Relaxed structures from a DFT study of interstitial H next to interstitial O in ZrO2 (P21/c)

They can include metastable forms and reference structures, such as a clean host or a free molecule. Learned potentials proposed many of the starting structures, and made any amorphous part.

A periodic cell (HO97Zr48, charge +1), relaxed in HSE06:
146
Lattice="-4.2653 -10.3944 -5.2491 4.2653 -10.3944 5.2491 -11.1837 5.1972 5.2491" pbc="T T T"
Zr -3.368 -10.189 -3.715
O -4.936 -9.067 -2.747
O -4.487 -11.731 -2.493
O -4.484 -6.538 -2.501
O -2.597 -14.676 -1.852
O -7.764 -9.492 -1.828
O -2.609 -9.493 -1.835
O -2.615 -4.313 -1.828
Zr -6.048 -10.6 -1.524
Zr -6.057 -5.421 -1.521
Zr -3.808 -13.209 -1.096
Zr -8.988 -8.006 -1.101
Zr -3.808 -8.012 -1.094
O -2.09 -17.302 -0.806
O -7.252 -12.09 -0.795
O -2.111 -12.089 -0.765
O -7.273 -6.898 -0.794
O -2.096 -6.908 -0.795
O -12.633 -6.519 -0.485
O -0.224 -19.532 -0.12
O -5.4 -14.339 -0.118
O -0.232 -14.334 -0.107
O -10.551 -9.129 -0.105
O -5.383 -9.124 -0.117
O -0.234 -9.128 -0.117
O -10.511 -3.929 -0.129
O -5.391 -3.935 -0.113
O -0.225 -3.933 -0.13
O -4.924 -11.65 0.126
O -10.123 -6.468 0.1
O -4.933 -6.462 0.12
O -3.053 -13.885 0.787
O -8.221 -8.68 0.79
O -3.052 -8.685 0.804
O -13.332 -3.53 0.766
O -8.205 -3.476 0.805
O -3.065 -3.491 0.797
Zr -1.337 -17.983 1.097
Zr -1.341 -12.773 1.106
Zr -6.492 -12.733 1.088
Zr -6.501 -7.584 1.092
Zr -1.331 -7.578 1.09
Zr -11.645 -2.379 1.097
Zr -6.482 -2.378 1.104
Zr -1.355 -2.385 1.105
Zr -11.607 -7.583 1.178
Zr -4.226 -15.382 1.51
Zr 0.889 -15.38 1.536
Zr -9.402 -10.18 1.528
Zr -4.248 -10.168 1.537
Zr 0.899 -10.177 1.527
Zr -9.4 -4.974 1.523
Zr -4.256 -4.984 1.527
Zr 0.912 -4.96 1.502
Zr -4.238 0.208 1.538
O -2.53 -16.483 1.821
O -7.689 -11.274 1.83
O -2.545 -11.287 1.846
O -7.698 -6.091 1.828
O -2.531 -6.079 1.808
O -7.669 -0.854 1.801
O -2.542 -0.892 1.839
O -12.866 -6.136 1.899
O -0.681 -14.262 2.513
O -5.826 -14.243 2.499
O -10.966 -9.06 2.531
O -5.822 -9.056 2.507
O -0.674 -9.061 2.512
O -10.976 -3.873 2.496
O -5.824 -3.865 2.514
O -0.664 -3.867 2.496
O -5.821 1.325 2.508
O -5.359 -16.913 2.694
O -10.514 -11.723 2.749
O -5.364 -11.724 2.744
O -0.213 -11.734 2.743
O -5.367 -6.535 2.746
O -0.189 -6.532 2.713
O -10.524 -1.345 2.725
O -5.365 -1.338 2.745
O -10.507 -6.536 2.754
O -8.634 -14.684 3.328
O -3.508 -14.707 3.415
O -8.639 -9.504 3.423
O 1.649 -9.512 3.422
O -8.655 -4.318 3.415
O -3.492 -4.32 3.425
O -3.511 -9.525 3.455
O -8.745 0.753 3.468
O -7.865 3.176 3.597
Zr -6.879 -15.707 3.673
Zr -12.081 -10.611 3.731
Zr -6.927 -10.603 3.73
Zr -1.779 -10.617 3.718
Zr -12.092 -5.416 3.74
Zr -6.945 -5.419 3.709
Zr -1.762 -5.426 3.68
Zr -12.087 -0.226 3.718
Zr -6.953 -0.217 3.728
Zr 0.471 -8.007 4.136
Zr -9.851 -2.819 4.142
Zr -4.689 -2.813 4.141
Zr -9.862 2.365 4.135
Zr -9.836 -13.211 4.154
Zr -4.67 -13.189 4.153
Zr 0.446 -13.222 4.152
Zr -9.835 -8.023 4.17
Zr -4.684 -7.999 4.152
O -2.932 -6.959 4.401
O -8.12 -1.743 4.435
O -8.129 -12.105 4.454
O -2.966 -12.113 4.453
O 2.149 -12.108 4.456
O -8.128 -6.911 4.457
O -6.247 -9.125 5.137
O -1.122 -9.118 5.142
O -6.289 -3.921 5.139
O -0.627 -6.463 5.334
O -10.95 -11.67 5.372
O -5.803 -11.656 5.369
O -0.653 -11.649 5.368
O -10.954 -6.463 5.374
O -5.807 -6.439 5.369
O -10.946 -1.259 5.352
O -5.811 -1.259 5.367
O -10.996 3.919 5.381
O 1.211 -8.689 6.035
O -9.101 -3.479 6.046
O -3.948 -3.48 6.023
O -9.049 1.719 5.991
O -9.085 -8.692 6.05
O -3.954 -8.592 6.118
H -2.957 -5.033 6.246
Zr -7.382 -7.58 6.345
Zr -2.159 -7.647 6.299
Zr -7.403 -2.351 6.34
Zr -5.135 -10.18 6.783
O -3.254 -5.797 6.766
Zr -5.283 -4.921 6.753
O -8.586 -11.298 7.079
O -8.566 -6.082 7.08
O -8.568 -0.863 7.068
O -6.72 -9.039 7.755
O -6.745 -3.838 7.759
O -6.237 -6.501 7.992
Zr -7.842 -5.427 8.995

A periodic cell (HO97Zr48, charge -1), relaxed in HSE06:
146
Lattice="-4.2653 -10.3944 -5.2491 4.2653 -10.3944 5.2491 -11.1837 5.1972 5.2491" pbc="T T T"
Zr -3.371 -10.163 -3.712
O -4.959 -9.066 -2.732
O -4.484 -11.732 -2.494
O -4.482 -6.532 -2.506
O -2.605 -9.481 -1.85
O -2.599 -14.699 -1.84
O -7.841 -9.656 -1.824
O -2.583 -4.301 -1.838
Zr -6.062 -10.625 -1.516
Zr -6.122 -5.429 -1.482
Zr -8.947 -8.059 -1.161
Zr -3.806 -13.212 -1.101
Zr -3.845 -8.007 -1.09
O -7.104 -7.23 -1.072
O -2.097 -17.286 -0.78
O -7.25 -12.143 -0.801
O -2.109 -12.09 -0.792
O -12.389 -6.897 -0.782
O -2.096 -6.91 -0.79
O -0.228 -19.51 -0.098
O -5.384 -14.331 -0.129
O -0.206 -14.31 -0.142
O -10.547 -9.15 -0.131
O -5.37 -9.166 -0.108
O -0.211 -9.127 -0.141
O -10.513 -3.956 -0.144
O -5.318 -3.889 -0.142
O -0.218 -3.943 -0.112
O -4.932 -11.674 0.128
O -10.031 -6.5 0.115
O -4.853 -6.496 0.119
O -7.204 -5.469 0.412
O -8.203 -8.731 0.719
O -3.052 -13.879 0.772
O -3.03 -8.713 0.781
O -13.332 -3.503 0.783
O -3.022 -3.51 0.792
O -8.305 -3.314 0.882
Zr -6.589 -7.511 1.05
H -6.838 -4.796 0.99
Zr -1.353 -17.945 1.13
Zr -6.502 -12.776 1.099
Zr -1.342 -12.772 1.1
Zr -11.633 -7.572 1.104
Zr -1.337 -7.588 1.08
Zr -11.612 -2.406 1.1
Zr -1.334 -2.386 1.106
Zr -6.502 -2.323 1.101
Zr -4.259 -15.354 1.511
Zr 0.898 -15.384 1.535
Zr -9.405 -10.172 1.51
Zr -4.27 -10.159 1.52
Zr 0.909 -10.185 1.534
Zr -9.28 -5.064 1.53
Zr -4.238 -4.989 1.502
Zr 0.904 -4.988 1.525
Zr -4.24 0.204 1.508
O -2.539 -16.428 1.804
O -7.699 -11.289 1.831
O -2.55 -11.293 1.835
O -12.867 -6.102 1.828
O -2.534 -6.103 1.833
O -2.529 -0.897 1.817
O -7.667 -0.82 1.82
O -7.979 -6.565 2.292
O -5.878 -3.9 2.445
O -5.841 -14.252 2.491
O -0.662 -14.259 2.494
O -10.962 -9.066 2.487
O -0.657 -9.066 2.488
O -5.827 -9.03 2.495
O -10.92 -3.9 2.479
O -0.665 -3.874 2.508
O -5.824 1.336 2.48
O -5.357 -16.922 2.73
O -10.508 -11.731 2.748
O -0.217 -11.727 2.75
O -5.403 -6.496 2.737
O -0.209 -6.536 2.742
O -10.496 -1.354 2.741
O -5.38 -1.365 2.737
O -5.372 -11.716 2.752
O -10.576 -6.534 2.755
O -8.637 -14.699 3.416
O -3.511 -14.648 3.381
O -8.629 -9.467 3.4
O -3.494 -9.486 3.407
O 1.662 -9.481 3.433
O -8.584 -4.311 3.382
O -3.512 -4.313 3.4
O -8.639 0.899 3.421
Zr -6.917 -15.814 3.726
Zr -12.071 -10.607 3.725
Zr -6.939 -10.596 3.72
Zr -1.784 -10.607 3.708
Zr -12.095 -5.411 3.714
Zr -1.786 -5.419 3.714
Zr -12.075 -0.245 3.723
Zr -6.935 -0.219 3.728
Zr -6.955 -5.505 3.801
Zr 0.47 -13.221 4.138
Zr -4.707 -8.014 4.131
Zr -9.821 -2.851 4.118
Zr -4.705 -2.841 4.142
Zr -9.835 -13.21 4.161
Zr -4.706 -13.189 4.162
Zr -9.808 -7.986 4.151
Zr 0.462 -8.003 4.152
Zr -9.833 2.374 4.17
O -3.001 -6.89 4.45
O -8.126 -1.714 4.448
O -8.13 -12.096 4.456
O -2.984 -12.082 4.457
O 2.168 -12.091 4.492
O -8.238 -6.784 4.723
O -6.277 -9.113 5.129
O -1.116 -9.116 5.108
O -6.256 -3.949 5.14
O -10.954 -11.654 5.372
O -5.821 -11.632 5.365
O -0.653 -11.64 5.36
O -10.971 -6.454 5.386
O -5.811 -6.487 5.397
O -0.667 -6.455 5.356
O -10.938 -1.277 5.363
O -5.802 -1.28 5.37
O -10.949 3.934 5.384
O -9.067 -8.735 6.044
O -3.944 -8.682 6.025
O -9.055 -3.536 6.016
O -3.939 -3.506 6.037
O -9.075 1.696 6.046
O 1.198 -8.666 6.071
Zr -2.231 -7.575 6.331
Zr -7.369 -2.39 6.348
Zr -7.392 -7.581 6.421
Zr -5.139 -10.163 6.77
Zr -5.131 -4.98 6.79
O -8.566 -11.321 7.094
O -3.43 -6.1 7.085
O -8.575 -0.913 7.083
O -8.61 -6.128 7.196
O -6.695 -9.081 7.778
O -6.705 -3.866 7.765
O -6.247 -6.534 8.022
Zr -7.819 -5.414 9.012

A periodic cell (HO97Zr48, charge -3), relaxed in HSE06:
146
Lattice="-4.2653 -10.3944 -5.2491 4.2653 -10.3944 5.2491 -11.1837 5.1972 5.2491" pbc="T T T"
Zr -3.38 -10.148 -3.713
O -4.973 -9.061 -2.736
O -4.494 -11.73 -2.503
O -4.484 -6.521 -2.496
O -2.581 -14.688 -1.879
O -7.842 -9.67 -1.84
O -2.63 -9.493 -1.836
O -2.562 -4.275 -1.833
Zr -6.058 -10.623 -1.519
Zr -6.157 -5.419 -1.435
Zr -8.948 -8.083 -1.179
Zr -3.785 -13.208 -1.125
Zr -3.847 -8 -1.095
O -7.095 -7.249 -1.109
O -2.113 -17.268 -0.78
O -7.241 -12.134 -0.796
O -2.106 -12.076 -0.802
O -12.382 -6.878 -0.774
O -2.09 -6.912 -0.791
H -9.137 -4.857 -0.752
O -0.183 -14.291 -0.173
O -0.248 -19.505 -0.108
O -5.363 -14.323 -0.141
O -10.543 -9.182 -0.145
O -5.367 -9.169 -0.114
O -0.206 -9.128 -0.116
O -5.308 -3.88 -0.136
O -0.211 -3.934 -0.12
O -4.92 -11.675 0.124
O -10.064 -6.591 0.142
O -4.825 -6.503 0.124
O -7.166 -5.502 0.501
O -3.002 -13.914 0.688
O -8.188 -8.756 0.687
O -3.031 -8.715 0.788
O -3.02 -3.519 0.791
O -13.412 -3.437 0.829
O -8.367 -3.269 0.878
Zr -6.596 -7.477 1.022
Zr -1.355 -17.935 1.133
Zr -6.486 -12.773 1.099
Zr -1.333 -12.769 1.085
Zr -11.649 -7.563 1.123
Zr -1.342 -7.585 1.081
Zr -11.617 -2.399 1.135
Zr -6.517 -2.382 1.091
Zr -1.339 -2.389 1.099
Zr -9.02 -5.169 1.343
Zr 0.908 -15.366 1.527
Zr -4.216 -15.341 1.495
Zr -9.4 -10.171 1.498
Zr -4.276 -10.161 1.526
Zr 0.902 -10.183 1.538
Zr -4.287 -4.984 1.505
Zr 0.905 -4.996 1.508
Zr -4.253 0.191 1.497
O -2.539 -16.444 1.81
O -7.708 -11.309 1.834
O -2.558 -11.308 1.838
O -12.886 -6.089 1.823
O -2.545 -6.102 1.834
O -2.534 -0.904 1.816
O -7.66 -0.834 1.812
O -7.989 -6.698 2.349
O -5.812 -14.281 2.472
O -0.614 -14.237 2.475
O -10.959 -9.084 2.465
O -0.657 -9.059 2.492
O -5.81 -9.033 2.501
O -10.995 -3.851 2.548
O -5.826 -3.858 2.506
O -0.656 -3.876 2.494
O -5.825 1.331 2.469
O -5.314 -16.938 2.72
O -10.517 -11.735 2.745
O -5.392 -11.746 2.746
O -5.392 -6.483 2.749
O -0.209 -6.532 2.735
O -5.376 -1.359 2.732
O -10.473 -1.33 2.749
O -0.22 -11.714 2.758
O -10.598 -6.552 2.76
O -3.321 -14.493 3.232
O -8.554 -4.321 3.295
O -8.636 -14.682 3.42
O -3.49 -9.487 3.411
O 1.674 -9.459 3.418
O -8.616 -9.45 3.374
O -3.489 -4.303 3.4
O -8.625 0.9 3.415
Zr -12.06 -10.603 3.718
Zr -6.934 -10.609 3.725
Zr -1.81 -10.64 3.725
Zr -12.07 -5.384 3.694
Zr -1.787 -5.415 3.704
Zr -12.067 -0.237 3.725
Zr -6.935 -0.238 3.719
Zr -6.818 -15.767 3.781
Zr -6.946 -5.489 3.787
Zr 0.474 -13.219 4.134
Zr -9.77 -7.957 4.118
Zr -4.709 -8.013 4.132
Zr -9.817 -2.891 4.077
Zr -4.702 -2.841 4.141
Zr -4.742 -13.304 4.192
Zr -9.821 -13.203 4.169
Zr 0.456 -8.006 4.153
Zr -9.801 2.388 4.164
O -8.119 -1.734 4.433
O -2.999 -12.094 4.471
O 2.156 -12.07 4.504
O -8.203 -12.007 4.486
O -2.999 -6.882 4.458
O -8.241 -6.724 4.755
O -6.569 -14.167 5.094
O -6.277 -9.094 5.123
O -1.117 -9.129 5.106
O -6.244 -3.956 5.148
O -0.662 -6.454 5.347
O -0.663 -11.658 5.367
O -10.981 -11.633 5.376
O -5.835 -11.603 5.364
O -5.797 -6.485 5.402
O -10.969 -6.446 5.391
O -10.937 -1.28 5.36
O -5.797 -1.301 5.371
O -10.951 3.939 5.379
O -9.048 -8.723 6.026
O -3.938 -8.676 6.026
O -9.033 -3.576 5.976
O -3.916 -3.516 6.032
O -9.075 1.687 6.032
O 1.197 -8.676 6.062
Zr -2.226 -7.557 6.342
Zr -7.369 -2.405 6.34
Zr -7.383 -7.568 6.421
Zr -5.132 -10.169 6.759
Zr -5.1 -4.978 6.813
O -8.576 -11.281 7.121
O -3.4 -6.093 7.118
O -8.582 -0.933 7.073
O -8.622 -6.143 7.221
O -6.679 -9.07 7.773
O -6.707 -3.872 7.758
O -6.241 -6.525 8.023
Zr -7.813 -5.408 9.01

A periodic cell (HO97Zr48, charge +1), relaxed in DD-r2SCAN (20.6% exact exchange):
146
Lattice="-4.2734 -10.3983 -5.2344 4.2734 -10.3983 5.2344 -11.1317 5.1992 5.2344" pbc="T T T"
Zr -3.373 -10.198 -3.706
O -4.937 -9.067 -2.735
O -4.475 -11.737 -2.492
O -4.472 -6.542 -2.501
O -2.612 -14.705 -1.826
O -7.765 -9.52 -1.802
O -2.624 -9.518 -1.809
O -2.631 -4.338 -1.802
Zr -6.034 -10.597 -1.521
Zr -6.043 -5.416 -1.517
Zr -3.803 -13.208 -1.094
Zr -8.966 -8.003 -1.1
Zr -3.802 -8.009 -1.092
O -2.068 -17.332 -0.825
O -7.215 -12.118 -0.817
O -2.089 -12.117 -0.783
O -7.236 -6.925 -0.814
O -2.075 -6.934 -0.813
O -12.591 -6.537 -0.497
O -0.228 -19.541 -0.115
O -5.394 -14.347 -0.113
O -0.238 -14.341 -0.101
O -10.53 -9.13 -0.101
O -5.374 -9.129 -0.111
O -0.238 -9.132 -0.111
O -10.487 -3.932 -0.125
O -5.383 -3.938 -0.106
O -0.231 -3.934 -0.124
O -4.901 -11.651 0.119
O -10.088 -6.468 0.091
O -4.91 -6.461 0.113
O -3.06 -13.862 0.807
O -8.214 -8.656 0.809
O -3.056 -8.662 0.823
O -13.302 -3.513 0.779
O -8.196 -3.45 0.824
O -3.071 -3.465 0.816
Zr -1.326 -17.993 1.093
Zr -1.331 -12.781 1.103
Zr -6.467 -12.74 1.085
Zr -6.476 -7.591 1.089
Zr -1.321 -7.585 1.087
Zr -11.604 -2.384 1.092
Zr -6.459 -2.382 1.101
Zr -1.344 -2.39 1.102
Zr -11.568 -7.59 1.175
Zr -4.206 -15.392 1.504
Zr 0.893 -15.39 1.531
Zr -9.37 -10.187 1.522
Zr -4.23 -10.175 1.532
Zr 0.903 -10.184 1.522
Zr -9.368 -4.98 1.517
Zr -4.238 -4.99 1.522
Zr 0.915 -4.968 1.497
Zr -4.22 0.204 1.532
O -2.495 -16.462 1.793
O -7.642 -11.251 1.803
O -2.512 -11.264 1.82
O -7.651 -6.066 1.8
O -2.498 -6.056 1.782
O -2.507 -0.865 1.81
O -7.622 -0.827 1.774
O -12.807 -6.118 1.877
O -0.676 -14.264 2.512
O -5.804 -14.243 2.495
O -10.93 -9.061 2.53
O -5.802 -9.055 2.506
O -0.669 -9.061 2.51
O -10.941 -3.872 2.494
O -5.803 -3.862 2.512
O -0.658 -3.865 2.494
O -5.798 1.329 2.506
O -5.325 -16.918 2.681
O -10.464 -11.729 2.733
O -5.33 -11.728 2.73
O -0.194 -11.739 2.728
O -10.456 -6.539 2.739
O -5.333 -6.538 2.731
O -0.17 -6.536 2.7
O -10.475 -1.346 2.71
O -5.332 -1.338 2.73
O -8.604 -14.707 3.329
O -3.502 -14.737 3.427
O -8.618 -9.531 3.434
O 1.64 -9.539 3.433
O -8.635 -4.343 3.425
O -3.486 -4.346 3.437
O -3.505 -9.551 3.467
O -8.719 0.739 3.475
O -7.817 3.169 3.561
Zr -6.842 -15.711 3.663
Zr -12.029 -10.61 3.721
Zr -6.89 -10.6 3.72
Zr -1.758 -10.614 3.708
Zr -12.04 -5.412 3.729
Zr -6.908 -5.414 3.698
Zr -1.741 -5.424 3.669
Zr -12.036 -0.22 3.707
Zr -6.917 -0.209 3.717
Zr -9.791 -13.212 4.139
Zr -4.641 -13.188 4.139
Zr 0.46 -13.22 4.139
Zr -4.655 -7.996 4.139
Zr 0.484 -8.004 4.125
Zr -9.806 -2.813 4.129
Zr -4.66 -2.808 4.128
Zr -9.818 2.371 4.122
Zr -9.791 -8.019 4.158
O -8.07 -12.132 4.42
O -2.92 -12.143 4.418
O 2.18 -12.138 4.42
O -2.891 -6.983 4.37
O -8.068 -6.937 4.422
O -8.061 -1.765 4.4
O -6.215 -9.129 5.128
O -1.104 -9.124 5.133
O -6.258 -3.924 5.129
O -10.888 -11.672 5.35
O -5.757 -11.657 5.346
O -0.622 -11.651 5.346
O -0.6 -6.462 5.315
O -5.76 -6.438 5.346
O -10.887 -1.256 5.33
O -5.766 -1.254 5.344
O -10.894 -6.462 5.353
O -10.936 3.923 5.36
O 1.215 -8.665 6.039
O -9.067 -3.454 6.049
O -3.93 -3.455 6.024
O -9.012 1.736 5.991
O -9.052 -8.669 6.054
O -3.936 -8.571 6.119
H -2.896 -5.03 6.21
Zr -2.132 -7.652 6.287
Zr -7.333 -7.586 6.328
Zr -7.354 -2.357 6.322
O -3.205 -5.785 6.727
Zr -5.236 -4.926 6.732
Zr -5.094 -10.187 6.763
O -8.516 -11.279 7.039
O -8.494 -6.057 7.037
O -8.497 -0.84 7.028
O -6.677 -9.041 7.738
O -6.699 -3.839 7.742
O -6.182 -6.506 7.964
Zr -7.782 -5.424 8.969

A periodic cell (HO97Zr48, charge -1), relaxed in DD-r2SCAN (20.6% exact exchange):
146
Lattice="-4.2734 -10.3983 -5.2344 4.2734 -10.3983 5.2344 -11.1317 5.1992 5.2344" pbc="T T T"
Zr -3.38 -10.168 -3.703
O -4.965 -9.063 -2.719
O -4.477 -11.734 -2.494
O -4.475 -6.533 -2.505
O -2.615 -14.722 -1.818
O -7.843 -9.674 -1.805
O -2.624 -9.502 -1.827
O -2.602 -4.321 -1.813
Zr -6.053 -10.617 -1.513
Zr -6.11 -5.421 -1.483
Zr -8.926 -8.053 -1.162
Zr -3.803 -13.207 -1.1
Zr -3.841 -8.002 -1.089
O -7.079 -7.234 -1.088
O -2.081 -17.311 -0.798
O -7.219 -12.165 -0.821
O -2.093 -12.112 -0.81
O -12.344 -6.919 -0.801
O -2.081 -6.931 -0.806
O -0.238 -19.514 -0.091
O -5.38 -14.334 -0.124
O -0.212 -14.311 -0.139
O -10.526 -9.151 -0.128
O -5.366 -9.165 -0.102
O -0.219 -9.128 -0.136
O -10.492 -3.958 -0.138
O -5.314 -3.887 -0.137
O -0.229 -3.944 -0.106
O -4.914 -11.672 0.119
O -9.997 -6.501 0.108
O -4.84 -6.49 0.112
O -7.194 -5.473 0.413
O -8.186 -8.721 0.719
O -3.058 -13.859 0.783
O -3.036 -8.69 0.798
O -13.308 -3.479 0.798
O -3.032 -3.481 0.813
O -8.288 -3.307 0.889
Zr -6.565 -7.518 1.047
H -6.823 -4.802 0.982
Zr -1.348 -17.954 1.127
Zr -6.48 -12.782 1.094
Zr -1.334 -12.78 1.094
Zr -11.598 -7.577 1.099
Zr -1.328 -7.593 1.076
Zr -11.575 -2.409 1.096
Zr -1.327 -2.388 1.104
Zr -6.481 -2.329 1.095
Zr -4.244 -15.36 1.503
Zr 0.899 -15.391 1.529
Zr -9.375 -10.176 1.501
Zr -4.255 -10.166 1.514
Zr 0.909 -10.192 1.529
Zr -9.249 -5.073 1.525
Zr -4.223 -4.991 1.497
Zr 0.904 -4.992 1.519
Zr -4.227 0.203 1.501
O -2.511 -16.408 1.777
O -7.657 -11.269 1.807
O -2.523 -11.273 1.81
O -12.811 -6.079 1.801
O -2.505 -6.079 1.807
O -2.499 -0.865 1.789
O -7.625 -0.8 1.794
O -7.953 -6.578 2.292
O -5.864 -3.9 2.445
O -5.825 -14.251 2.489
O -0.662 -14.261 2.492
O -10.928 -9.063 2.483
O -0.654 -9.064 2.485
O -5.809 -9.028 2.492
O -10.889 -3.896 2.477
O -0.663 -3.87 2.506
O -5.807 1.341 2.477
O -5.327 -16.926 2.714
O -10.461 -11.732 2.733
O -5.341 -11.719 2.737
O -0.201 -11.732 2.734
O -10.535 -6.532 2.741
O -5.374 -6.497 2.721
O -0.193 -6.537 2.726
O -10.45 -1.353 2.726
O -5.349 -1.367 2.719
O -8.617 -14.722 3.425
O -3.503 -14.666 3.379
O -8.602 -9.479 3.401
O -3.491 -9.511 3.417
O 1.65 -9.503 3.446
O -8.56 -4.325 3.382
O -3.508 -4.336 3.41
O -8.618 0.879 3.429
Zr -6.884 -15.812 3.714
Zr -12.022 -10.601 3.714
Zr -6.905 -10.592 3.708
Zr -1.766 -10.604 3.696
Zr -12.047 -5.403 3.702
Zr -1.767 -5.413 3.703
Zr -12.028 -0.237 3.713
Zr -6.9 -0.211 3.715
Zr -6.919 -5.499 3.791
Zr -9.796 -13.205 4.149
Zr -4.68 -13.189 4.148
Zr 0.479 -13.216 4.126
Zr -9.761 -7.974 4.136
Zr -4.681 -8.01 4.119
Zr 0.473 -7.997 4.14
Zr -9.779 -2.843 4.104
Zr -4.679 -2.834 4.128
Zr -9.793 2.382 4.158
O -8.078 -12.116 4.425
O -2.947 -12.106 4.427
O -2.961 -6.913 4.416
O -8.071 -1.732 4.416
O 2.194 -12.117 4.461
O -8.19 -6.787 4.712
O -6.249 -9.113 5.12
O -1.103 -9.119 5.098
O -6.228 -3.949 5.131
O -5.779 -11.631 5.343
O -0.626 -11.64 5.337
O -0.64 -6.452 5.333
O -10.88 -1.273 5.34
O -5.759 -1.275 5.346
O -10.898 -11.652 5.35
O -5.766 -6.485 5.375
O -10.915 -6.45 5.364
O -10.892 3.941 5.362
O -9.034 -8.715 6.045
O -3.927 -8.661 6.026
O -9.02 -3.515 6.015
O -3.924 -3.48 6.037
O -9.045 1.721 6.046
O 1.196 -8.641 6.074
Zr -2.201 -7.579 6.312
Zr -7.324 -2.392 6.329
Zr -7.346 -7.584 6.406
Zr -5.101 -10.17 6.75
Zr -5.093 -4.982 6.771
O -3.378 -6.075 7.044
O -8.509 -0.889 7.044
O -8.502 -11.301 7.056
O -8.546 -6.106 7.165
O -6.666 -3.862 7.749
O -6.654 -9.08 7.763
O -6.192 -6.534 7.994
Zr -7.764 -5.407 8.989

A periodic cell (HO97Zr48, charge -3), relaxed in DD-r2SCAN (20.6% exact exchange):
146
Lattice="-4.2734 -10.3983 -5.2344 4.2734 -10.3983 5.2344 -11.1317 5.1992 5.2344" pbc="T T T"
Zr -3.39 -10.155 -3.703
O -4.979 -9.06 -2.722
O -4.49 -11.732 -2.502
O -4.478 -6.522 -2.494
O -2.598 -14.71 -1.86
O -7.846 -9.687 -1.821
O -2.646 -9.513 -1.817
O -2.58 -4.291 -1.811
Zr -6.052 -10.617 -1.514
Zr -6.144 -5.412 -1.434
Zr -8.93 -8.078 -1.177
Zr -3.785 -13.205 -1.124
Zr -3.845 -7.997 -1.093
O -7.074 -7.252 -1.12
O -2.102 -17.289 -0.793
O -7.213 -12.156 -0.813
O -2.093 -12.096 -0.819
O -12.343 -6.899 -0.792
O -2.078 -6.932 -0.806
H -9.118 -4.852 -0.739
O -0.189 -14.292 -0.171
O -0.26 -19.511 -0.1
O -5.361 -14.328 -0.136
O -10.525 -9.184 -0.139
O -5.364 -9.169 -0.106
O -0.216 -9.13 -0.112
O -5.303 -3.88 -0.132
O -0.224 -3.937 -0.113
O -4.904 -11.675 0.117
O -10.035 -6.598 0.136
O -4.811 -6.5 0.118
O -7.151 -5.508 0.51
O -3.007 -13.901 0.692
O -8.172 -8.75 0.687
O -3.036 -8.701 0.801
O -3.029 -3.496 0.811
O -13.39 -3.414 0.845
O -8.356 -3.267 0.891
Zr -6.577 -7.485 1.023
Zr -1.351 -17.944 1.133
Zr -6.465 -12.782 1.096
Zr -1.326 -12.78 1.078
Zr -11.615 -7.571 1.118
Zr -1.336 -7.592 1.078
Zr -11.587 -2.398 1.133
Zr -6.503 -2.39 1.088
Zr -1.335 -2.392 1.098
Zr -9.011 -5.175 1.35
Zr 0.906 -15.372 1.52
Zr -4.203 -15.348 1.488
Zr -9.371 -10.177 1.492
Zr -4.263 -10.17 1.521
Zr 0.901 -10.192 1.534
Zr -4.274 -4.989 1.5
Zr 0.903 -5.001 1.503
Zr -4.241 0.188 1.492
O -2.515 -16.429 1.789
O -7.668 -11.295 1.814
O -2.537 -11.298 1.819
O -12.833 -6.07 1.798
O -2.521 -6.083 1.811
O -2.509 -0.878 1.793
O -7.624 -0.818 1.792
O -7.973 -6.716 2.355
O -5.795 -14.282 2.471
O -0.614 -14.242 2.473
O -10.924 -9.079 2.462
O -0.657 -9.062 2.491
O -5.795 -9.034 2.499
O -10.956 -3.851 2.54
O -5.813 -3.861 2.505
O -0.656 -3.874 2.493
O -5.811 1.335 2.469
O -5.286 -16.941 2.707
O -5.362 -11.752 2.734
O -10.473 -11.736 2.732
O -0.208 -11.721 2.744
O -10.554 -6.543 2.74
O -5.368 -6.488 2.733
O -0.196 -6.536 2.722
O -5.349 -1.362 2.717
O -10.433 -1.33 2.737
O -3.303 -14.498 3.224
O -8.529 -4.333 3.298
O -8.615 -14.703 3.427
O -8.589 -9.461 3.374
O -3.487 -9.509 3.419
O 1.662 -9.479 3.429
O -3.486 -4.326 3.409
O -8.606 0.881 3.423
Zr -12.013 -10.597 3.709
Zr -6.901 -10.606 3.714
Zr -1.795 -10.639 3.715
Zr -12.025 -5.379 3.683
Zr -1.771 -5.411 3.694
Zr -12.023 -0.23 3.716
Zr -6.903 -0.232 3.708
Zr -6.792 -15.771 3.77
Zr -6.912 -5.484 3.775
Zr 0.481 -13.216 4.123
Zr -4.685 -8.011 4.12
Zr 0.465 -8.002 4.142
Zr -9.717 -7.941 4.098
Zr -9.777 -2.883 4.066
Zr -4.677 -2.835 4.129
Zr -4.717 -13.307 4.184
Zr -9.785 -13.2 4.159
Zr -9.765 2.394 4.152
O -2.963 -6.905 4.427
O -8.068 -1.75 4.406
O -2.972 -12.111 4.451
O 2.177 -12.093 4.479
O -8.157 -12.022 4.46
O -8.198 -6.717 4.751
O -6.546 -14.179 5.087
O -6.251 -9.097 5.114
O -1.105 -9.132 5.098
O -6.216 -3.958 5.139
O -0.64 -11.66 5.345
O -5.796 -11.607 5.344
O -0.638 -6.452 5.327
O -10.881 -1.28 5.339
O -5.756 -1.297 5.349
O -10.928 -11.632 5.356
O -5.754 -6.484 5.38
O -10.915 -6.444 5.368
O -10.896 3.944 5.359
O -9.012 -8.707 6.02
O -3.921 -8.66 6.026
O -8.999 -3.56 5.975
O -3.9 -3.495 6.032
O -9.046 1.708 6.031
O 1.195 -8.656 6.064
Zr -2.198 -7.564 6.324
Zr -7.325 -2.408 6.323
Zr -7.338 -7.572 6.408
Zr -5.096 -10.178 6.741
Zr -5.065 -4.982 6.794
O -8.519 -0.913 7.037
O -8.516 -11.263 7.087
O -3.355 -6.075 7.08
O -8.566 -6.131 7.198
O -6.67 -3.869 7.743
O -6.64 -9.07 7.759
O -6.19 -6.526 7.996
Zr -7.76 -5.404 8.989
